Relaxed structures: Pm-3m Ti3InN(100) on Pm-3m BaNbO3(100)

1 cell of Ti3InN(100) on 1 of BaNbO3(100), with [001] along [010]; the film is strained by −2.2% and −2.2% in the plane and +3.0% along its normal. The learned potential PET-MAD placed the film on the substrate, for up to three pairs of terminations. DFT then relaxed up to 6 Å on each side of the interface, with the rest of the substrate held and the rest of the film rigid, and the same atoms of each slab alone.

The interface (3 Ba, 3 In, 3 N, 3 Nb, 9 O and 9 Ti atoms), relaxed in r2SCAN+rVV10:
30
Lattice="4.0871 0 0 0 4.0871 0 0 0 38.4" pbc="T T F"
O 2.041 2.039 7.586
Ba 0.006 4.086 7.671
O 0 2.042 9.599
Nb 2.043 2.041 9.6
O 2.045 4.084 9.599
O 2.043 2.043 11.651
Ba 4.085 4.083 11.685
Nb 2.041 2.042 13.722
O 4.085 2.042 13.673
O 2.041 4.086 13.673
O 2.041 2.043 15.677
Ba 4.084 4.087 15.808
O 2.04 0 17.78
O 4.083 2.043 17.78
Nb 2.04 2.044 17.883
Ti 2.039 0 19.801
Ti 4.083 2.044 19.801
N 4.082 0.001 20.156
In 2.039 2.044 22.121
Ti 4.082 0.001 22.179
Ti 2.039 0.001 24.288
N 4.082 0.001 24.301
Ti 4.082 2.044 24.288
In 2.038 2.045 26.43
Ti 4.083 4.087 26.432
N 4.074 0 28.518
Ti 4.081 2.044 28.617
Ti 2.031 4.085 28.62
Ti 4.077 0 30.607
In 2.033 2.04 30.833

The strained slab of Pm-3m Ti3InN(100) alone (3 In, 3 N and 9 Ti atoms), relaxed in r2SCAN+rVV10:
15
Lattice="4.0871 0 0 0 4.0871 0 0 0 24" pbc="T T F"
N 4.077 0 6.508
Ti 2.034 0.001 6.774
Ti 4.078 2.044 6.774
Ti 4.078 0 8.799
In 2.034 2.044 8.809
N 4.079 0.001 10.934
Ti 2.036 0.001 10.957
Ti 4.078 2.044 10.957
In 2.034 2.045 13.085
Ti 4.08 4.087 13.087
N 4.071 0 15.174
Ti 4.077 2.044 15.272
Ti 2.027 4.085 15.275
Ti 4.073 0 17.262
In 2.03 2.04 17.488
